Computed properties of CsKRuI6 (F-43m)

This crystal was modelled from Rb2RuI6 (Fm-3m; itself a constructed crystal) by replacing Rb by K, then making a 1 + 1 superlattice of K and Cs (111) planes (on the ordered crystal's own axes).

Structure relaxed by PBEsol in the program VASP. Also run on that structure: r2SCAN (GPAW) and r2SCAN-L (VASP). Relaxed separately: the machine-learned potential SevenNet-l3i5.

Computing times, on virtual CPUs of a shared Intel Xeon server
Method | k-points | One run
PBEsol (VASP) | 5×5×5 | not given
r2SCAN (GPAW) | 5×5×5 | 11 min on 8 CPUs
r2SCAN-L (VASP) | 5×5×5 | not given
HSE12s (VASP) | 3×3×3 | not given
SevenNet-l3i5 | n/a | under 1 s on 1 CPU
PBEsol+DMFT (w2dynamics) | 6×6×6 | not given
One run is the wall time to compute the 9-atom cell from scratch, at fixed geometry with those k-points, plus any analysis of its bands, orbitals and charges, which differs between methods. DMFT's k-points and times are for primitive cells, which can have fewer atoms, and one run covers its bands and all the iterations of its loop.

The formation energy's elemental references include the I2 molecule. r2SCAN-L is an orbital-free form of r2SCAN, which takes the density's Laplacian in place of the kinetic energy density. The density of states is a broadened average over interpolated bands, and can be 20% or more from the value at the Fermi level itself. The spins were started parallel, and another order may lie lower. A review of the runs doubts the band gap from HSE12s (VASP), as the run may have ended in a false, metastable or unconverged electronic or spin state.

data_CsKRuI6
_symmetry_space_group_name_H-M 'F-43m'
_symmetry_Int_Tables_number 216
_cell_length_a 11.053
_cell_length_b 11.053
_cell_length_c 11.053
_cell_angle_alpha 90
_cell_angle_beta 90
_cell_angle_gamma 90
loop_
_atom_site_label
_atom_site_fract_x
_atom_site_fract_y
_atom_site_fract_z
Cs1 0.25 0.25 0.75
K1 0.25 0.25 0.25
Ru1 0 0 0
I1 0 0 0.2422

Property | Method and value
Formation energy (eV/atom) | PBEsol gives −0.883, SevenNet-l3i5 gives −0.854
Spin moment per atom (μB) | PBEsol gives 0.22, r2SCAN gives 0.22, r2SCAN-L gives 0.22
Volume per atom (Å³) | PBEsol gives 37.51, SevenNet-l3i5 gives 43.13
Bulk modulus (GPa) | SevenNet-l3i5 gives 8
Density of states within 0.4 eV of E_F (states/eV per atom) | PBEsol gives 0.85, r2SCAN gives 0.59, r2SCAN-L gives 0.70

It has no band gap in PBEsol, and the states at the Fermi level are mainly Ru d and I p. The hybrid HSE06 in the program VASP has no result, as it failed a test of convergence. Dynamical mean-field theory (PBEsol+DMFT in w2dynamics; U = 4.8 eV and J = 0.62 eV on Ru d; a static U of 3 eV on I p) describes the paramagnet at 600 K. Such results depend on U and J, and some true Mott insulators stay metals. The paramagnet is a bad metal, in which d electrons of Ru scatter too strongly to form quasiparticles, so it has no mass enhancement. It has unscreened d moments of up to 1.8 μB.

At 0 K, SevenNet-l3i5 finds no imaginary vibration in a supercell of 72 atoms.